Relaxed structures: amorphous In80Hf20 oxide

A learned potential made each cell by melting and quenching, and DFT then relaxed it at 0 K.

A cell of the glass, with its volume free (Hf7In30O59), relaxed in r2SCAN+rVV10:
96
Lattice="10.807 0 0 0 10.807 0 0 0 10.807" pbc="T T T"
Hf 10.483 4.165 0.12
In 4.613 6.173 0.064
Hf 10.346 7.285 0.355
In 6.115 8.841 0.441
O 0.68 2.14 0.709
O 8.774 3.048 0.858
O 9.306 5.67 0.982
O 6.557 5.922 1.036
In 2.495 3.371 1.064
O 4.298 7.968 1.188
In 4.998 1.216 1.364
O 5.933 3.209 1.377
O 3.506 5.197 1.531
O 9.463 0.147 1.596
O 1.116 7.568 1.59
O 0.834 4.482 1.747
In 2.558 9.086 1.764
O 9.243 7.968 1.924
O 6.735 8.369 2.347
O 4.004 10.455 2.447
Hf 7.956 6.448 2.467
O 6.649 0.933 2.621
In 10.742 1.527 2.568
O 3.583 2.426 2.601
O 1.18 10.539 2.702
In 7.583 2.784 2.758
In 1.772 5.96 2.947
In 4.784 4.292 2.974
In 10.258 9.324 3.064
In 4.878 7.738 3.343
O 8.327 4.627 3.487
In 6.948 10.049 3.617
O 5.96 6.01 3.657
O 2.844 7.761 3.746
In 2.786 0.827 3.805
O 9.198 2.028 3.928
O 1.105 2.32 4.193
O 3.221 4.996 4.216
O 6.059 3.271 4.274
O 0.337 5.426 4.439
O 8.453 7.056 4.41
O 8.81 9.916 4.408
O 0.376 8.313 4.71
O 5.548 9.108 4.765
In 10.005 3.748 4.875
In 7.164 5.487 5.302
O 2.729 10.161 5.322
In 2.304 3.704 5.445
O 3.628 1.949 5.519
Hf 10.09 6.858 5.627
In 8.789 0.694 5.658
Hf 2.196 8.227 5.718
O 6.715 0.826 5.922
Hf 5.579 2.405 5.986
O 9.041 5.124 6.294
O 9.179 2.506 6.601
O 1.163 6.714 6.716
O 3.9 7.607 6.745
O 10.461 0.254 6.79
O 0.78 3.655 6.847
O 6.363 4.087 6.834
In 5.756 8.783 6.751
In 3.146 0.361 7.05
O 6.541 6.801 6.954
O 9.418 7.866 7.223
O 3.358 4.395 7.285
O 1.683 9.292 7.62
In 4.854 5.796 7.734
Hf 0.038 2.003 7.811
O 4.853 1.764 7.866
In 8.261 3.849 7.902
O 7.324 9.599 7.927
O 4.506 9.958 8.134
In 10.394 9.453 8.152
O 1.998 1.506 8.315
In 1.545 5.365 8.28
In 7.879 7.428 8.625
In 6.271 0.434 8.698
In 3.152 8.537 8.907
In 3.651 3.056 8.984
O 9.999 3.19 9.169
O 3.24 6.533 9.231
O 7.487 2.108 9.289
O 8.006 5.36 9.251
O 10.438 0.473 9.408
O 5.14 4.534 9.55
O 5.904 7.623 9.599
O 1.893 3.913 9.848
O 0.172 5.891 9.831
O 9.422 8.467 9.842
In 1.61 0.696 10.306
O 2.208 9.562 10.513
In 8.816 1.121 10.69
O 3.505 1.742 10.699
In 7.015 4.176 10.675
O 6.287 0.02 10.774

A cell of the glass, with its volume free (Hf7In30O59), relaxed in r2SCAN+rVV10:
96
Lattice="10.8128 0 0 0 10.8128 0 0 0 10.8128" pbc="T T T"
In 2.149 1.636 0.036
In 8.042 2.273 0.308
In 5.051 3.455 0.324
O 9.528 8.453 0.297
O 8.988 0.38 0.379
In 6.505 6.121 0.364
In 9.63 6.37 0.399
O 0.768 3.114 0.834
O 2.106 6.736 0.763
O 3.724 9.608 0.774
O 6.044 1.739 1.393
O 6.64 9.752 1.425
In 10.567 9.896 1.401
In 1.655 4.908 1.621
O 3.7 4.189 1.8
O 5.196 7.143 1.806
O 6.369 4.497 1.926
O 8.007 6.58 1.856
In 4.738 0.127 1.993
O 2.895 1.25 2.021
In 3.164 8.032 2.035
O 8.657 3.057 2.128
O 10.462 5.743 2.256
O 1.144 8.75 2.547
In 10.728 2.577 2.742
In 6.976 8.179 2.788
O 10.612 0.472 3.03
Hf 4.871 5.436 3.064
Hf 8.24 4.957 3.237
O 9.117 8.953 3.156
In 6.815 2.072 3.289
O 1.469 3.934 3.497
O 3.7 9.606 3.512
In 3.186 2.647 3.602
O 3.268 6.569 3.614
In 10.636 7.429 3.699
In 1.792 10.428 3.786
O 5.032 1.058 3.966
O 6.511 6.149 4.07
O 9.755 3.641 4.314
O 8.074 0.955 4.485
O 4.465 4.02 4.462
O 1.701 1.524 4.579
O 7.224 3.659 4.555
O 9.029 6.297 4.625
O 6.383 8.959 4.592
Hf 9.451 10.366 4.581
O 0.434 9.374 5.119
Hf 4.865 10.128 5.217
O 0.9 6.53 5.304
In 0.379 4.566 5.457
In 2.908 6.752 5.665
In 7.427 7.089 5.751
In 8.785 2.548 5.863
O 10.25 1.005 6.117
In 5.742 3.848 6.096
O 8.804 8.974 6.069
O 3.04 0.094 6.23
O 3.859 8.516 6.168
Hf 1.408 1.361 6.605
O 1.698 3.408 6.574
O 5.922 0.119 6.709
O 3.94 5.506 6.979
O 4.452 2.576 7.109
O 6.821 5.369 7.129
O 7.206 2.564 7.168
O 9.78 4.103 7.174
In 10.588 8.845 7.183
O 6.47 8.002 7.315
In 7.417 9.817 7.489
Hf 2.855 9.457 7.693
O 1.465 7.823 7.757
O 1.027 10.443 7.828
In 3.2 3.764 8.122
In 5.323 6.543 8.229
In 5.453 1.363 8.469
In 7.904 4.06 8.5
O 1.174 2.043 8.71
O 9.181 9.806 8.667
O 3.974 10.585 8.857
In 0.142 3.941 9.021
O 3.739 7.842 8.975
In 10.387 0.661 9.285
O 6.638 10.584 9.407
O 9.372 2.566 9.482
O 2.095 4.665 9.508
O 10.709 6.021 9.518
In 1.922 6.729 9.516
O 6.558 2.787 9.751
O 3.825 2.356 9.874
O 5.106 5.259 9.88
O 6.68 7.926 10.071
In 4.968 9.185 10.069
O 8.162 5.116 10.29
Hf 7.901 9.551 10.649
O 0.903 10.804 10.755

A cell of the glass, with its volume free (Hf7In30O59), relaxed in r2SCAN+rVV10:
96
Lattice="10.8377 0 0 0 10.8377 0 0 0 10.8377" pbc="T T T"
In 9.098 1.626 0.256
O 9.622 3.717 0.426
O 1.211 5.717 0.4
O 6.597 7.763 0.39
In 2.878 9.955 0.433
In 3.445 2.684 0.596
O 9.309 6.823 0.874
O 7.618 0.435 0.981
O 3.955 7.886 1.008
In 8.039 9.246 0.996
In 3.132 5.985 1.257
In 0.297 7.719 1.423
In 5.651 0.712 1.506
O 5.643 2.939 1.451
In 0.554 3.726 1.493
O 3.536 0.848 1.733
In 8.574 5.097 1.754
O 9.785 9.147 2.05
O 1.669 9.496 2.003
O 10.007 1.772 2.275
In 5.741 7.446 2.34
O 2.222 3.01 2.44
O 6.723 5.603 2.519
In 0.01 10.74 2.608
O 1.769 6.928 2.74
O 4.213 5.188 2.855
O 7.146 8.872 2.886
O 10.446 5.031 2.972
Hf 5.755 3.911 3.26
O 6.402 1.11 3.438
O 7.891 3.656 3.555
Hf 2.7 1.598 3.824
In 8.378 1.59 3.787
In 2.743 9.019 3.794
O 4.51 7.85 3.935
O 1.327 0.001 4.213
O 3.857 10.744 4.229
Hf 0.699 6.185 4.269
O 4.261 2.713 4.408
O 9.399 10.67 4.364
In 8.401 8.76 4.538
O 10.221 7.659 4.639
In 3.875 6.09 4.828
O 2.121 4.973 5.082
In 5.629 0.174 5.202
O 1.406 2.289 5.321
O 5.62 4.689 5.273
O 2.181 7.685 5.328
In 8.663 4.439 5.35
In 10.818 0.685 5.743
O 9.242 2.21 5.729
O 8.026 6.54 5.801
O 6.815 9.453 5.761
O 6.511 2.071 5.913
O 10.537 5.199 5.926
Hf 4.756 2.988 6.38
Hf 1.203 3.865 6.604
In 9.941 7.155 6.765
O 4.345 1.04 6.876
O 4.284 6.375 6.909
In 6.422 5.823 7
O 9.268 9.1 7.089
O 8.037 4.226 7.335
In 2.936 8.018 7.272
In 7.877 1.978 7.427
O 2.999 3.312 7.405
O 0.5 0.234 7.63
O 0.848 8.032 7.813
In 7.322 9.26 7.786
O 1.587 5.369 8.016
O 10.778 3.086 8.069
O 5.487 4.141 8.071
O 4.43 9.204 8.135
O 6.696 0.322 8.257
O 6.607 7.356 8.48
In 3.599 5.021 8.602
Hf 4.644 0.344 8.746
O 9.864 6.248 8.831
In 10.514 9.619 8.91
In 1.092 1.591 9.126
In 9.281 4.19 9.12
O 3.143 7.033 9.321
Hf 1.032 6.666 9.423
O 2.692 0.258 9.532
O 8.007 2.459 9.459
O 8.602 9.057 9.736
O 4.823 2.002 9.911
In 4.976 8.067 9.92
In 8.132 6.973 9.956
In 6.12 3.6 10.137
O 10.579 0.446 10.324
O 7.566 5.018 10.374
O 0.905 8.499 10.382
O 1.582 2.937 10.603
O 4.108 4.659 10.656
O 4.992 10.148 10.685
